Relaxed structures from a DFT study of H in place of O at the 180° domain wall on (21-30) in wurtzite ZnO

They can include metastable forms and reference structures, such as a clean host or a free molecule. Learned potentials proposed many of the starting structures, and made any amorphous part.

The defect with the wall at one place (HO107Zn108, charge +1), relaxed in r2SCAN+rVV10:
216
Lattice="10.3901 0 0 0 8.5351 0 -0.0003 3.0373 28.6637" pbc="T T T"
O 2.839 0.243 0.382
O 8.038 0.241 0.385
Zn 4.867 0.254 0.407
Zn 10.065 0.253 0.403
O 0.242 2.067 0.742
O 5.438 2.065 0.749
Zn 7.465 2.048 0.765
Zn 2.27 2.052 0.76
O 2.838 5.736 1.455
Zn 4.863 5.74 1.48
O 8.036 5.736 1.457
Zn 10.061 5.738 1.476
O 0.266 7.563 1.79
Zn 2.24 7.559 1.788
O 5.461 7.563 1.792
Zn 7.435 7.557 1.79
O 2.862 2.684 2.498
Zn 4.833 2.684 2.503
O 8.059 2.684 2.501
Zn 10.03 2.683 2.499
O 0.266 4.508 2.853
Zn 2.238 4.512 2.851
O 5.461 4.509 2.854
Zn 7.434 4.512 2.852
O 2.861 8.172 3.55
Zn 4.832 8.175 3.561
O 8.057 8.172 3.551
Zn 10.027 8.175 3.56
O 0.265 1.466 3.908
Zn 2.236 1.463 3.914
O 5.46 1.466 3.91
Zn 7.432 1.462 3.915
O 2.863 5.12 4.611
Zn 4.833 5.121 4.619
O 8.058 5.121 4.611
Zn 10.029 5.12 4.617
O 0.266 6.95 4.959
Zn 2.239 6.951 4.959
O 5.461 6.95 4.959
Zn 7.434 6.951 4.959
O 2.863 2.072 5.673
Zn 4.836 2.071 5.674
O 8.059 2.072 5.673
Zn 10.032 2.071 5.674
O 0.265 3.901 6.021
Zn 2.236 3.902 6.015
O 5.46 3.901 6.02
Zn 7.431 3.901 6.014
O 2.862 7.557 6.723
Zn 4.834 7.56 6.718
O 8.058 7.557 6.722
Zn 10.029 7.56 6.719
O 0.264 0.85 7.084
Zn 2.234 0.848 7.074
O 5.459 0.85 7.082
Zn 7.43 0.847 7.072
O 2.863 4.514 7.779
Zn 4.835 4.51 7.781
O 8.059 4.514 7.777
Zn 10.031 4.51 7.782
O 0.265 6.338 8.132
Zn 2.237 6.339 8.132
O 5.46 6.338 8.131
Zn 7.432 6.338 8.13
O 2.861 1.459 8.843
Zn 4.835 1.464 8.844
O 8.059 1.459 8.84
Zn 10.033 1.463 8.847
O 0.241 3.287 9.179
Zn 2.266 3.284 9.156
O 5.437 3.286 9.174
Zn 7.461 3.283 9.152
O 2.839 6.959 9.886
Zn 4.866 6.973 9.868
O 8.038 6.958 9.882
Zn 10.065 6.973 9.87
Zn 2.27 8.77 10.233
O 5.437 8.78 10.248
Zn 7.465 8.768 10.226
O 0.241 8.781 10.256
Zn 0.275 3.907 11.032
O 2.304 3.895 11.033
Zn 5.469 3.908 11.026
O 7.499 3.894 11.028
Zn 2.874 5.703 11.386
O 4.903 5.719 11.39
Zn 8.069 5.702 11.38
O 10.099 5.719 11.396
Zn 0.284 9.39 12.113
O 2.31 9.386 12.109
Zn 5.478 9.394 12.102
O 7.507 9.387 12.1
Zn 2.914 2.674 12.412
O 4.888 2.683 12.438
Zn 8.11 2.673 12.405
O 10.084 2.681 12.447
Zn 0.329 6.34 13.123
O 2.299 6.339 13.149
Zn 5.522 6.342 13.118
O 7.495 6.339 13.141
Zn 2.925 8.166 13.483
O 4.897 8.165 13.504
Zn 8.121 8.165 13.469
O 10.095 8.163 13.523
Zn 0.341 3.291 14.188
O 2.31 3.29 14.202
Zn 5.535 3.295 14.18
O 7.506 3.289 14.194
Zn 2.944 5.114 14.532
Zn 8.133 5.114 14.524
O 4.914 5.122 14.55
O 10.105 5.12 14.559
Zn 5.545 8.782 15.24
Zn 0.35 8.78 15.257
O 2.318 8.774 15.274
O 7.518 8.776 15.257
Zn 2.947 2.073 15.59
O 4.92 2.074 15.605
Zn 8.142 2.071 15.578
O 10.117 2.075 15.627
Zn 0.373 5.724 16.285
O 2.337 5.729 16.316
Zn 5.55 5.73 16.289
O 7.525 5.729 16.305
Zn 8.154 7.551 16.626
O 10.13 7.547 16.706
Zn 2.968 7.555 16.652
O 4.937 7.561 16.671
Zn 5.559 2.684 17.346
Zn 0.367 2.69 17.363
O 2.334 2.682 17.376
O 7.537 2.681 17.362
Zn 2.971 4.509 17.707
O 4.942 4.514 17.722
Zn 8.161 4.505 17.681
O 10.138 4.535 17.745
Zn 0.394 8.195 18.396
O 2.332 8.156 18.443
Zn 5.586 8.182 18.401
O 7.582 8.166 18.422
Zn 2.981 9.999 18.766
O 4.951 9.996 18.77
Zn 8.165 10.017 18.765
O 10.143 9.978 18.791
Zn 0.389 5.128 19.469
Zn 5.587 5.109 19.465
O 7.582 5.125 19.469
O 2.331 5.151 19.477
Zn 8.063 6.949 19.823
H 10.188 6.942 19.814
Zn 3.04 6.951 19.824
O 5 6.954 19.826
Zn 0.39 10.64 20.534
O 2.353 10.617 20.524
Zn 5.567 10.611 20.532
O 7.545 10.611 20.526
Zn 2.982 3.91 20.879
O 4.951 3.909 20.872
Zn 8.164 3.895 20.897
O 10.142 3.945 20.864
Zn 0.399 7.585 21.629
O 2.333 7.556 21.555
Zn 5.586 7.568 21.607
O 7.583 7.558 21.576
Zn 2.978 9.394 21.938
O 4.947 9.387 21.933
Zn 8.159 9.407 21.95
O 10.138 9.382 21.9
O 2.344 4.514 22.628
O 7.532 4.51 22.635
Zn 0.381 4.508 22.657
Zn 5.557 4.51 22.652
O 10.13 6.347 22.946
Zn 2.972 6.338 22.997
O 4.94 6.346 22.983
Zn 8.153 6.326 23.019
Zn 0.356 9.997 23.708
O 2.325 9.989 23.681
Zn 5.549 9.998 23.718
O 7.525 9.992 23.693
Zn 2.954 3.284 24.049
O 4.923 3.292 24.039
O 10.114 3.288 24.025
Zn 8.141 3.287 24.059
O 2.316 6.943 24.731
O 7.515 6.943 24.746
Zn 0.349 6.948 24.757
Zn 5.542 6.95 24.77
Zn 2.943 8.77 25.11
O 4.912 8.775 25.101
Zn 8.137 8.77 25.118
O 10.108 8.772 25.085
Zn 0.332 3.893 25.819
O 2.302 3.897 25.787
Zn 5.524 3.899 25.826
O 7.498 3.899 25.796
O 10.095 5.724 26.135
Zn 2.926 5.722 26.169
O 4.897 5.726 26.151
Zn 8.122 5.721 26.181
Zn 0.319 9.386 26.882
O 2.292 9.378 26.852
Zn 5.513 9.389 26.89
O 7.487 9.378 26.858
Zn 2.883 11.203 27.191
O 4.91 11.21 27.196
Zn 8.076 11.202 27.196
O 10.104 11.208 27.189
O 2.306 6.342 27.897
O 7.502 6.341 27.906
Zn 0.278 6.358 27.904
Zn 5.471 6.358 27.915
Zn 2.872 8.153 28.266
O 4.901 8.166 28.267
Zn 8.067 8.152 28.271
O 10.097 8.166 28.26

The defect with the wall at one place (HO107Zn108, charge +1), relaxed in r2SCAN+rVV10:
216
Lattice="10.3901 0 0 0 8.5351 0 -0.0003 3.0373 28.6637" pbc="T T T"
O 2.886 0.241 0.397
O 8.082 0.241 0.403
Zn 4.916 0.256 0.395
Zn 10.11 0.254 0.401
Zn 2.317 2.049 0.749
O 0.286 2.067 0.765
O 5.482 2.067 0.76
Zn 7.511 2.051 0.756
O 2.878 5.734 1.469
Zn 4.907 5.741 1.472
O 8.076 5.733 1.479
Zn 10.102 5.738 1.483
O 0.302 7.564 1.816
Zn 2.276 7.555 1.775
O 5.498 7.565 1.807
Zn 7.471 7.556 1.783
O 2.892 2.686 2.51
Zn 4.864 2.69 2.488
O 8.087 2.686 2.519
Zn 10.058 2.687 2.492
Zn 2.266 4.512 2.84
O 0.292 4.51 2.893
O 5.489 4.513 2.875
Zn 7.462 4.513 2.854
O 2.881 8.171 3.563
Zn 4.852 8.178 3.55
O 8.078 8.171 3.572
Zn 10.047 8.174 3.558
O 0.283 1.467 3.929
Zn 2.255 1.461 3.893
O 5.474 1.47 3.921
Zn 7.444 1.461 3.903
O 2.871 5.123 4.627
Zn 4.845 5.13 4.612
O 8.071 5.12 4.645
Zn 10.039 5.127 4.628
Zn 2.247 6.954 4.948
O 0.273 6.957 4.997
O 5.47 6.957 4.975
Zn 7.443 6.955 4.961
O 2.865 2.076 5.674
Zn 4.84 2.078 5.66
O 8.052 2.076 5.686
Zn 10.016 2.072 5.653
Zn 2.238 3.898 5.996
O 5.451 3.91 6.043
Zn 7.421 3.902 6.023
O 0.261 3.893 6.076
O 2.854 7.564 6.731
Zn 4.832 7.566 6.716
O 8.057 7.566 6.746
Zn 10.025 7.574 6.732
O 0.254 0.884 7.112
Zn 2.233 0.853 7.051
O 5.447 0.861 7.093
Zn 7.417 0.857 7.076
O 2.803 4.511 7.794
Zn 4.798 4.526 7.773
O 8.063 4.503 7.812
Zn 9.998 4.549 7.761
O 5.439 6.34 8.137
Zn 7.409 6.345 8.134
Zn 2.229 6.365 8.133
O 0.25 6.329 8.16
O 2.802 1.479 8.838
Zn 4.797 1.461 8.834
O 8.063 1.499 8.844
Zn 10.001 1.463 8.836
H 0.226 3.293 9.186
Zn 2.286 3.297 9.191
O 5.394 3.3 9.194
Zn 7.353 3.299 9.191
O 2.848 6.959 9.893
Zn 4.825 6.957 9.899
O 8.038 6.965 9.891
Zn 10.001 6.988 9.902
O 0.25 8.826 10.234
O 5.439 8.792 10.236
Zn 7.407 8.793 10.245
Zn 2.229 8.778 10.263
O 2.803 3.904 10.938
O 8.063 3.903 10.92
Zn 4.798 3.914 10.969
Zn 9.997 3.933 10.995
O 0.254 5.73 11.266
O 5.443 5.731 11.298
Zn 7.413 5.74 11.302
Zn 2.233 5.754 11.315
O 2.859 9.392 12.001
Zn 4.834 9.393 12.017
O 8.046 9.396 11.992
Zn 10.009 9.389 12.026
O 0.261 2.692 12.311
O 5.449 2.694 12.346
Zn 2.238 2.673 12.383
Zn 7.418 2.687 12.359
O 8.064 6.335 13.044
O 2.865 6.338 13.058
Zn 4.841 6.344 13.083
Zn 10.033 6.342 13.073
O 0.274 8.168 13.391
Zn 2.247 8.168 13.424
O 5.466 8.173 13.403
Zn 7.435 8.165 13.413
O 2.873 3.289 14.111
Zn 4.847 3.297 14.133
O 8.072 3.289 14.094
Zn 10.039 3.293 14.121
O 0.28 5.117 14.45
Zn 2.251 5.116 14.483
O 5.476 5.121 14.466
Zn 7.445 5.116 14.474
O 2.889 8.779 15.161
Zn 4.862 8.78 15.189
O 8.084 8.778 15.151
Zn 10.055 8.774 15.184
O 0.291 2.07 15.499
Zn 2.265 2.067 15.545
O 5.489 2.072 15.515
Zn 7.46 2.068 15.532
O 2.898 5.723 16.224
O 8.094 5.723 16.216
Zn 10.067 5.732 16.247
Zn 4.873 5.735 16.255
Zn 2.31 7.548 16.561
Zn 7.503 7.548 16.555
O 0.281 7.553 16.555
O 5.476 7.556 16.56
O 2.882 2.686 17.271
Zn 4.913 2.704 17.279
O 8.079 2.687 17.261
Zn 10.108 2.703 17.269
O 0.288 4.511 17.625
Zn 2.318 4.497 17.636
O 5.483 4.512 17.632
Zn 7.513 4.498 17.631
Zn 0.318 8.172 18.432
O 2.346 8.16 18.414
Zn 5.518 8.173 18.435
O 7.546 8.161 18.41
Zn 2.919 9.967 18.794
O 4.946 9.984 18.778
Zn 8.113 9.97 18.788
O 10.142 9.985 18.771
Zn 0.322 5.122 19.505
O 2.347 5.119 19.487
Zn 5.521 5.123 19.509
O 7.546 5.119 19.483
Zn 2.949 6.941 19.819
O 4.923 6.947 19.821
Zn 8.144 6.942 19.817
O 10.118 6.946 19.82
Zn 0.353 10.602 20.528
O 2.325 10.602 20.53
Zn 5.55 10.603 20.532
O 7.522 10.602 20.527
Zn 2.95 3.896 20.882
O 4.922 3.892 20.884
Zn 8.145 3.896 20.881
O 10.117 3.892 20.883
Zn 0.356 7.558 21.59
O 2.326 7.556 21.581
Zn 5.551 7.559 21.591
O 7.522 7.556 21.58
Zn 2.951 9.382 21.945
O 4.923 9.385 21.94
Zn 8.146 9.382 21.944
O 10.118 9.385 21.939
Zn 0.354 4.504 22.648
O 2.325 4.504 22.642
Zn 5.55 4.505 22.649
O 7.52 4.504 22.642
Zn 2.949 6.334 22.99
O 4.922 6.334 22.99
Zn 8.144 6.335 22.99
O 10.117 6.334 22.99
Zn 0.351 9.989 23.705
O 2.324 9.991 23.703
Zn 5.547 9.99 23.705
O 7.52 9.991 23.704
Zn 2.952 3.285 24.045
Zn 8.147 3.286 24.046
O 4.923 3.285 24.052
O 10.118 3.285 24.052
Zn 5.549 6.944 24.749
Zn 0.354 6.944 24.75
O 2.325 6.94 24.753
O 7.521 6.941 24.754
Zn 2.954 8.766 25.103
O 4.925 8.769 25.114
Zn 8.149 8.767 25.106
O 10.12 8.769 25.116
Zn 0.352 3.894 25.814
O 2.324 3.898 25.809
Zn 5.548 3.894 25.812
O 7.521 3.898 25.811
Zn 2.952 5.722 26.162
O 4.924 5.723 26.164
Zn 8.146 5.723 26.164
O 10.118 5.723 26.165
Zn 0.351 9.383 26.88
O 2.325 9.378 26.872
Zn 5.548 9.383 26.876
O 7.523 9.378 26.876
Zn 2.922 11.202 27.184
O 4.947 11.206 27.207
Zn 8.117 11.204 27.189
O 10.143 11.206 27.211
O 2.347 6.342 27.914
O 7.545 6.343 27.919
Zn 0.319 6.358 27.904
Zn 5.518 6.358 27.901
Zn 2.919 8.152 28.259
O 4.947 8.165 28.281
Zn 8.115 8.155 28.267
O 10.143 8.166 28.29

The defect with the wall at one place (HO107Zn108, charge +1), relaxed in r2SCAN+rVV10:
216
Lattice="10.3901 0 0 0 8.5351 0 -0.0003 3.0373 28.6637" pbc="T T T"
O 2.857 0.243 0.389
O 8.054 0.243 0.389
Zn 4.885 0.252 0.397
Zn 10.082 0.252 0.397
O 0.26 2.063 0.752
Zn 2.288 2.051 0.757
O 5.455 2.062 0.752
Zn 7.484 2.051 0.757
O 2.857 5.737 1.462
Zn 4.883 5.739 1.471
O 8.053 5.737 1.462
Zn 10.079 5.738 1.472
O 0.282 7.563 1.797
Zn 2.256 7.559 1.783
O 5.478 7.563 1.795
Zn 7.452 7.558 1.782
O 2.878 2.684 2.505
Zn 4.85 2.684 2.494
O 8.074 2.684 2.505
Zn 10.046 2.683 2.496
Zn 2.254 4.512 2.844
Zn 7.449 4.512 2.843
O 0.282 4.508 2.86
O 5.477 4.508 2.858
O 2.876 8.172 3.557
Zn 4.846 8.176 3.552
O 8.072 8.173 3.555
Zn 10.042 8.175 3.555
O 0.278 1.466 3.917
Zn 2.25 1.463 3.908
O 5.473 1.466 3.914
Zn 7.445 1.462 3.905
O 2.875 5.121 4.616
Zn 4.846 5.122 4.609
O 8.071 5.121 4.614
Zn 10.041 5.12 4.612
O 0.278 6.95 4.968
Zn 2.251 6.95 4.954
O 5.473 6.951 4.963
Zn 7.446 6.95 4.95
O 2.873 2.072 5.679
Zn 4.846 2.073 5.666
O 8.07 2.072 5.675
Zn 10.043 2.071 5.671
O 0.275 3.902 6.029
Zn 2.245 3.902 6.008
O 5.471 3.903 6.023
Zn 7.441 3.901 6.004
O 2.87 7.555 6.73
Zn 4.842 7.561 6.709
O 8.068 7.555 6.725
Zn 10.04 7.558 6.716
O 0.272 0.849 7.093
Zn 2.243 0.846 7.066
Zn 7.437 0.845 7.06
O 5.467 0.851 7.085
O 2.87 4.517 7.782
Zn 4.841 4.515 7.771
O 8.068 4.514 7.778
Zn 10.039 4.512 7.778
O 0.273 6.34 8.15
Zn 2.246 6.341 8.133
O 5.467 6.341 8.135
Zn 7.437 6.337 8.119
O 2.866 1.455 8.848
Zn 4.84 1.466 8.836
O 8.068 1.457 8.838
Zn 10.04 1.464 8.845
Zn 2.279 3.282 9.147
Zn 7.46 3.278 9.135
O 0.251 3.288 9.184
O 5.438 3.289 9.175
O 2.846 6.959 9.899
Zn 4.875 6.983 9.862
O 8.046 6.955 9.884
Zn 10.065 6.985 9.87
Zn 2.274 8.772 10.235
Zn 7.471 8.768 10.215
O 0.241 8.79 10.278
O 5.448 8.788 10.251
Zn 0.301 3.911 11.021
O 2.324 3.895 11.034
Zn 5.477 3.908 11.02
O 7.511 3.887 11.021
Zn 2.913 5.695 11.384
O 4.937 5.729 11.396
Zn 8.065 5.693 11.361
O 10.102 5.713 11.42
Zn 0.301 9.425 12.122
O 2.321 9.392 12.115
Zn 5.498 9.402 12.101
O 7.533 9.386 12.094
Zn 2.935 2.677 12.419
O 4.909 2.691 12.446
Zn 8.125 2.671 12.391
O 10.105 2.723 12.474
O 7.561 6.33 13.149
Zn 0.384 6.417 13.053
Zn 5.566 6.352 13.118
O 2.309 6.33 13.156
Zn 2.962 8.172 13.485
O 4.93 8.164 13.497
Zn 8.133 8.183 13.484
O 10.114 8.162 13.52
Zn 0.357 3.321 14.204
O 2.3 3.324 14.196
Zn 5.573 3.291 14.19
O 7.563 3.299 14.189
Zn 3.013 5.12 14.543
O 4.971 5.129 14.545
Zn 8.098 5.113 14.543
H 10.133 5.094 14.56
O 2.339 8.786 15.247
Zn 0.377 8.814 15.265
Zn 5.552 8.784 15.26
O 7.527 8.779 15.25
Zn 2.962 2.084 15.594
O 4.933 2.083 15.59
Zn 8.146 2.066 15.614
O 10.126 2.114 15.589
O 2.317 5.727 16.275
Zn 5.579 5.736 16.319
O 7.574 5.724 16.29
Zn 0.383 5.751 16.355
O 10.126 7.549 16.623
Zn 2.968 7.563 16.658
O 4.937 7.554 16.655
Zn 8.146 7.574 16.67
O 2.336 2.683 17.35
Zn 0.371 2.677 17.381
Zn 5.546 2.68 17.371
O 7.522 2.678 17.358
Zn 2.966 4.509 17.715
O 4.934 4.518 17.701
Zn 8.143 4.496 17.737
O 10.121 4.515 17.674
Zn 0.353 8.166 18.426
O 2.321 8.16 18.401
Zn 5.546 8.168 18.435
O 7.521 8.162 18.413
Zn 2.949 9.991 18.775
O 4.92 9.996 18.762
Zn 8.136 9.993 18.786
O 10.112 9.991 18.752
Zn 0.349 5.115 19.481
O 2.317 5.117 19.451
Zn 5.541 5.12 19.488
O 7.515 5.117 19.467
Zn 2.942 6.946 19.833
O 4.913 6.947 19.821
Zn 8.136 6.946 19.843
O 10.109 6.942 19.806
Zn 0.341 10.596 20.538
O 2.311 10.6 20.517
Zn 5.534 10.602 20.543
O 7.507 10.602 20.527
Zn 2.935 3.895 20.882
O 4.907 3.897 20.871
Zn 8.13 3.894 20.894
O 10.103 3.893 20.859
Zn 0.336 7.552 21.591
O 2.307 7.553 21.575
Zn 5.53 7.556 21.599
O 7.503 7.554 21.583
Zn 2.931 9.383 21.945
O 4.903 9.384 21.934
O 10.099 9.38 21.929
Zn 8.126 9.382 21.952
Zn 0.332 4.502 22.641
O 2.303 4.505 22.626
Zn 5.526 4.505 22.648
O 7.499 4.506 22.635
Zn 2.928 6.333 22.998
O 4.9 6.333 22.989
Zn 8.124 6.333 23.004
O 10.096 6.331 22.982
Zn 0.328 9.989 23.706
O 2.301 9.991 23.693
Zn 5.523 9.991 23.71
O 7.496 9.991 23.699
Zn 2.927 3.286 24.045
O 4.897 3.287 24.041
O 10.094 3.285 24.036
Zn 8.123 3.285 24.05
O 2.3 6.94 24.747
Zn 0.329 6.942 24.754
Zn 5.524 6.944 24.758
O 7.495 6.941 24.751
Zn 2.927 8.767 25.107
O 4.897 8.769 25.105
Zn 8.123 8.767 25.11
O 10.093 8.768 25.102
Zn 0.324 3.893 25.811
O 2.296 3.898 25.797
Zn 5.518 3.895 25.814
O 7.491 3.898 25.8
Zn 2.923 5.722 26.168
O 4.894 5.721 26.157
Zn 8.119 5.722 26.17
O 10.09 5.721 26.155
Zn 0.321 9.383 26.877
O 2.295 9.379 26.863
Zn 5.516 9.384 26.879
O 7.49 9.379 26.865
Zn 2.888 11.204 27.187
O 4.914 11.206 27.197
Zn 8.084 11.204 27.189
O 10.111 11.206 27.196
O 2.317 6.343 27.909
O 7.512 6.344 27.91
Zn 0.289 6.354 27.905
Zn 5.484 6.355 27.906
Zn 2.886 8.155 28.263
O 4.914 8.164 28.27
Zn 8.082 8.154 28.264
O 10.11 8.163 28.27

The defect with the wall at one place (HO107Zn108, charge +1), relaxed in r2SCAN+rVV10:
216
Lattice="10.3901 0 0 0 8.5351 0 -0.0003 3.0373 28.6637" pbc="T T T"
O 2.856 0.242 0.39
O 8.052 0.242 0.39
Zn 4.884 0.252 0.4
Zn 10.08 0.251 0.401
O 0.259 2.063 0.751
Zn 2.287 2.051 0.756
O 5.454 2.064 0.75
Zn 7.482 2.051 0.756
O 2.856 5.736 1.464
Zn 4.881 5.738 1.474
O 8.052 5.736 1.462
Zn 10.078 5.738 1.475
O 0.281 7.562 1.8
Zn 2.255 7.557 1.786
O 5.476 7.563 1.797
Zn 7.45 7.557 1.784
O 2.877 2.685 2.504
Zn 4.848 2.685 2.493
O 8.073 2.685 2.502
Zn 10.045 2.683 2.495
Zn 2.253 4.512 2.85
Zn 7.448 4.512 2.847
O 0.281 4.508 2.862
O 5.476 4.509 2.861
O 2.874 8.17 3.56
Zn 4.845 8.173 3.557
O 8.071 8.171 3.556
Zn 10.041 8.171 3.56
O 0.278 1.464 3.912
Zn 2.249 1.462 3.906
O 5.473 1.465 3.91
Zn 7.444 1.461 3.902
O 2.874 5.12 4.622
Zn 4.845 5.121 4.614
O 8.07 5.12 4.617
Zn 10.041 5.12 4.616
O 0.277 6.949 4.974
Zn 7.445 6.949 4.953
Zn 2.251 6.95 4.961
O 5.472 6.951 4.969
O 2.873 2.073 5.674
Zn 4.845 2.072 5.66
O 8.07 2.072 5.669
Zn 10.042 2.069 5.665
O 0.275 3.899 6.03
Zn 2.247 3.901 6.018
O 5.47 3.9 6.027
Zn 7.442 3.899 6.011
O 2.87 7.556 6.739
Zn 4.843 7.558 6.721
O 8.068 7.555 6.728
Zn 10.041 7.552 6.729
O 0.272 0.849 7.085
Zn 7.438 0.848 7.056
Zn 2.242 0.851 7.064
O 5.468 0.853 7.079
O 2.868 4.509 7.792
Zn 4.838 4.512 7.771
O 8.064 4.507 7.785
Zn 10.034 4.511 7.773
Zn 2.241 6.335 8.13
O 5.46 6.338 8.146
Zn 7.431 6.333 8.113
O 0.27 6.335 8.16
O 2.865 1.462 8.842
Zn 4.837 1.461 8.826
O 8.064 1.461 8.831
Zn 10.036 1.455 8.834
O 0.274 3.285 9.193
Zn 2.247 3.288 9.189
O 5.459 3.289 9.196
Zn 7.428 3.281 9.169
O 2.856 6.941 9.921
O 8.065 6.946 9.889
Zn 4.832 6.951 9.898
Zn 10.036 6.953 9.91
Zn 2.268 8.772 10.213
O 5.434 8.773 10.233
Zn 7.455 8.764 10.192
O 0.24 8.776 10.253
Zn 4.871 3.931 10.925
O 8.041 3.896 10.931
Zn 10.062 3.917 10.909
O 2.842 3.913 10.955
O 0.218 5.725 11.349
Zn 2.256 5.716 11.296
O 5.457 5.737 11.309
Zn 7.476 5.71 11.252
Zn 0.287 9.391 12.099
O 2.311 9.38 12.1
Zn 5.471 9.398 12.077
O 7.508 9.373 12.077
Zn 8.07 2.642 12.417
Zn 2.893 2.651 12.446
O 4.92 2.677 12.455
O 10.11 2.681 12.463
O 7.581 6.328 13.137
Zn 0.274 6.328 13.189
O 2.269 6.328 13.19
Zn 5.528 6.358 13.151
Zn 2.93 8.149 13.47
O 10.103 8.143 13.517
O 4.905 8.163 13.489
Zn 8.123 8.175 13.463
Zn 0.351 3.297 14.164
O 2.292 3.324 14.2
Zn 5.563 3.293 14.178
O 7.553 3.302 14.189
H 10.098 5.098 14.434
Zn 2.998 5.126 14.533
O 4.957 5.127 14.549
Zn 8.118 5.117 14.514
Zn 0.374 8.825 15.244
O 2.336 8.793 15.243
Zn 5.549 8.793 15.24
O 7.524 8.785 15.235
Zn 2.965 2.084 15.595
O 4.933 2.087 15.591
Zn 8.146 2.067 15.61
O 10.126 2.127 15.584
O 2.342 5.733 16.291
Zn 5.593 5.737 16.313
O 7.589 5.722 16.27
Zn 0.441 5.818 16.497
Zn 2.989 7.581 16.649
O 4.954 7.559 16.646
O 10.123 7.585 16.631
Zn 8.139 7.578 16.652
Zn 0.38 2.684 17.371
O 2.343 2.689 17.351
Zn 5.555 2.68 17.367
O 7.53 2.68 17.355
Zn 2.991 4.505 17.723
O 4.955 4.521 17.7
Zn 8.142 4.502 17.727
O 10.123 4.517 17.689
Zn 0.36 8.195 18.438
O 2.328 8.165 18.395
Zn 5.557 8.172 18.429
O 7.531 8.165 18.405
Zn 2.957 9.995 18.775
O 4.927 9.998 18.76
Zn 8.142 9.998 18.783
O 10.117 10.012 18.755
Zn 0.356 5.116 19.503
O 2.324 5.119 19.451
Zn 5.553 5.125 19.489
O 7.527 5.121 19.463
O 10.12 6.949 19.802
Zn 2.95 6.95 19.828
O 4.92 6.951 19.815
Zn 8.146 6.951 19.836
Zn 0.349 10.604 20.545
O 2.319 10.604 20.517
Zn 5.54 10.605 20.542
O 7.513 10.604 20.524
Zn 2.944 3.899 20.884
O 4.915 3.901 20.869
Zn 8.133 3.897 20.893
O 10.106 3.897 20.871
Zn 0.342 7.556 21.592
O 2.313 7.556 21.571
Zn 5.537 7.559 21.595
O 7.51 7.556 21.576
Zn 2.937 9.385 21.945
O 4.909 9.386 21.932
O 10.104 9.383 21.928
Zn 8.131 9.385 21.95
O 2.309 4.508 22.626
Zn 5.53 4.508 22.649
O 7.503 4.508 22.634
Zn 0.338 4.506 22.652
Zn 2.933 6.337 22.996
O 4.905 6.337 22.985
Zn 8.128 6.337 23.001
O 10.1 6.335 22.981
Zn 0.332 9.991 23.709
O 2.305 9.992 23.692
Zn 5.527 9.993 23.71
O 7.5 9.992 23.696
Zn 2.931 3.287 24.047
O 4.901 3.288 24.04
O 10.097 3.286 24.04
Zn 8.126 3.287 24.05
O 2.303 6.942 24.744
O 7.498 6.943 24.748
Zn 0.332 6.945 24.755
Zn 5.526 6.946 24.757
Zn 2.929 8.769 25.108
O 4.9 8.771 25.104
Zn 8.125 8.769 25.11
O 10.095 8.77 25.103
Zn 0.325 3.894 25.816
O 2.298 3.898 25.797
Zn 5.52 3.896 25.816
O 7.493 3.899 25.8
Zn 2.924 5.723 26.167
O 4.895 5.723 26.154
Zn 8.12 5.723 26.169
O 10.091 5.723 26.153
Zn 0.322 9.384 26.88
O 2.296 9.379 26.863
Zn 5.516 9.386 26.881
O 7.491 9.38 26.864
Zn 2.889 11.204 27.189
O 4.915 11.207 27.198
Zn 8.084 11.204 27.19
O 10.111 11.206 27.198
O 2.317 6.343 27.907
O 7.511 6.344 27.908
Zn 0.288 6.356 27.905
Zn 5.483 6.357 27.905
Zn 2.885 8.155 28.265
O 4.914 8.165 28.271
Zn 8.081 8.154 28.265
O 10.11 8.164 28.271
